Relaxed point defects in Nb5N6 (P63/mcm)

Each is one defect in a periodic cell, named by the atoms that it adds and removes. Nearby atoms may have rearranged, and its site needn't be the most stable one. Unless it was free, the lattice is the bulk crystal's, which may come from another functional.

Hg in place of one Nb atom (HgN48Nb39), relaxed in r2SCAN:
88
Lattice="0 0 10.4047 10.4206 0 0 -5.2103 9.0245 0" pbc="T T T"
Nb 2.546 1.54 0.002
Nb 7.882 1.542 0
Hg 0.005 3.01 0.002
Nb 5.213 2.981 0.003
Nb 5.212 6.017 0.001
Nb -2.579 7.535 0.002
Nb 2.582 7.537 0.001
N 3.436 -0.001 1.271
N 8.647 0.009 1.27
N 6.101 1.543 1.271
N 3.49 2.972 1.27
N 6.027 4.511 1.267
N -1.708 6.048 1.27
N 3.501 6.067 1.266
N -4.309 7.477 1.267
N 0.894 7.487 1.27
N 0.985 1.473 1.368
N 8.602 2.928 1.366
N 0.842 4.63 1.367
Nb 6.901 0.008 2.606
Nb -0.838 1.456 2.629
Nb 4.364 1.46 2.606
Nb 6.935 3.046 2.634
Nb 1.769 3.059 2.629
Nb -0.922 4.515 2.629
Nb 4.293 4.515 2.604
Nb -3.446 5.972 2.604
Nb 1.779 6.012 2.634
Nb -0.835 7.562 2.606
Nb 4.372 7.567 2.604
Nb -3.495 8.995 2.634
N 8.648 0 3.942
N 0.895 1.525 3.944
N 6.087 1.535 3.945
N 3.497 2.976 3.942
N 8.692 2.98 3.943
N 0.843 4.525 3.944
N 6.027 4.519 3.939
N -1.717 6.052 3.942
N 3.508 6.062 3.939
N 0.894 7.504 3.946
N 6.104 7.472 3.94
N -1.762 9.015 3.946
Nb 2.594 1.513 5.205
Nb 7.833 1.514 5.203
Nb 0.002 3.009 5.203
Nb 5.213 2.998 5.203
Nb 0.003 6.002 5.201
Nb 5.213 6.018 5.204
Nb -2.593 7.528 5.203
Nb 2.598 7.527 5.203
N 1.778 -0.001 6.465
N 4.34 1.534 6.461
N 9.532 1.525 6.464
N 1.735 2.98 6.463
N 6.929 2.977 6.465
N -0.836 4.525 6.463
N 4.399 4.519 6.467
N 1.721 6.053 6.465
N 6.918 6.062 6.468
N -0.889 7.503 6.461
N 4.322 7.472 6.468
N 1.768 9.016 6.461
Nb 3.526 0.008 7.801
Nb 0.844 1.456 7.778
Nb 6.063 1.46 7.801
Nb 3.491 3.047 7.773
Nb -1.764 3.059 7.778
Nb 0.928 4.515 7.778
Nb 6.134 4.515 7.802
Nb -1.773 6.013 7.773
Nb 3.452 5.972 7.803
Nb -4.366 7.566 7.803
Nb 0.841 7.562 7.801
Nb 3.501 8.995 7.773
N 9.442 1.473 9.04
N 1.825 2.927 9.04
N -0.838 4.628 9.039
N 1.779 0.008 9.137
N 6.992 -0.001 9.136
N 4.326 1.543 9.136
N 6.936 2.972 9.137
N 4.399 4.51 9.14
N 1.714 6.049 9.137
N -3.495 6.066 9.14
N -0.888 7.488 9.136
N 4.314 7.477 9.14
Nb 0.001 5.947 10.402

Hg in place of one N atom (HgN47Nb40), relaxed in r2SCAN:
88
Lattice="0 0 10.4047 10.4206 0 0 -5.2103 9.0245 0" pbc="T T T"
Nb 7.859 1.527 0.02
Nb 5.217 2.997 0.043
Nb 0.007 6.031 0.043
Nb 2.648 7.501 0.02
N 0.9 1.541 1.249
N -4.31 7.487 1.249
N 3.453 0.002 1.273
N 8.655 0.002 1.282
N 6.119 1.538 1.285
N -1.705 2.98 1.283
N 3.509 2.965 1.263
N 0.846 4.514 1.266
N 6.055 4.514 1.267
N 3.505 6.048 1.283
N -1.701 6.063 1.262
N 0.909 7.49 1.284
Nb 1.708 0.002 2.561
Nb 6.925 0.002 2.617
Nb -0.835 1.474 2.594
Nb 4.379 1.462 2.603
Nb 1.776 3.055 2.567
Nb 6.981 3.05 2.613
Nb -0.894 4.507 2.59
Nb 4.317 4.521 2.59
Nb -3.435 5.973 2.567
Nb 1.771 5.977 2.613
Nb -0.831 7.565 2.603
Nb 4.375 7.554 2.594
N 3.432 0.001 3.933
N 6.105 1.536 3.937
N 0.901 1.607 3.889
N -1.701 2.99 3.946
N 3.515 3.003 3.882
N 0.846 4.529 3.918
N 6.056 4.498 3.919
N -1.695 6.024 3.881
N 3.509 6.037 3.945
N 6.111 7.421 3.889
N 0.894 7.491 3.936
N 8.673 0.002 3.961
Nb 7.79 1.531 5.208
Nb 2.763 1.597 5.205
Nb 5.177 2.96 5.234
Nb 0.016 3.128 5.173
Nb 5.226 5.9 5.172
Nb -0.033 6.065 5.234
Nb -2.446 7.428 5.206
Nb 2.58 7.496 5.205
Hg 0.634 0 5.685
N 7.025 0.002 6.492
N 4.363 1.495 6.531
N 9.489 1.604 6.486
N 1.708 2.961 6.501
N 6.935 2.966 6.502
N -0.819 4.522 6.501
N 4.391 4.506 6.5
N -3.502 6.067 6.501
N 1.725 6.062 6.502
N 4.279 7.423 6.486
N -0.847 7.533 6.532
Nb 3.58 0.003 7.792
Nb 6.089 1.465 7.833
Nb 3.469 3.043 7.826
Nb -1.759 3.063 7.831
Nb 0.934 4.531 7.825
Nb 6.145 4.497 7.824
Nb -1.741 5.986 7.826
Nb 3.451 5.965 7.831
Nb 0.878 7.563 7.832
Nb 8.731 0.002 7.857
Nb 0.829 1.555 7.933
Nb 6.039 7.473 7.933
N 1.773 0.002 9.068
N 7.012 0.002 9.162
N 4.352 1.54 9.164
N 9.51 1.524 9.162
N 1.769 3.032 9.181
N 6.947 2.971 9.165
N -0.81 4.531 9.156
N 4.401 4.497 9.156
N -3.442 5.996 9.182
N 1.736 6.058 9.164
N -0.858 7.488 9.164
N 4.3 7.505 9.163
Nb 2.622 1.47 10.362
Nb 0.022 3 10.384
Nb 5.233 6.028 10.383
Nb -2.587 7.558 10.362
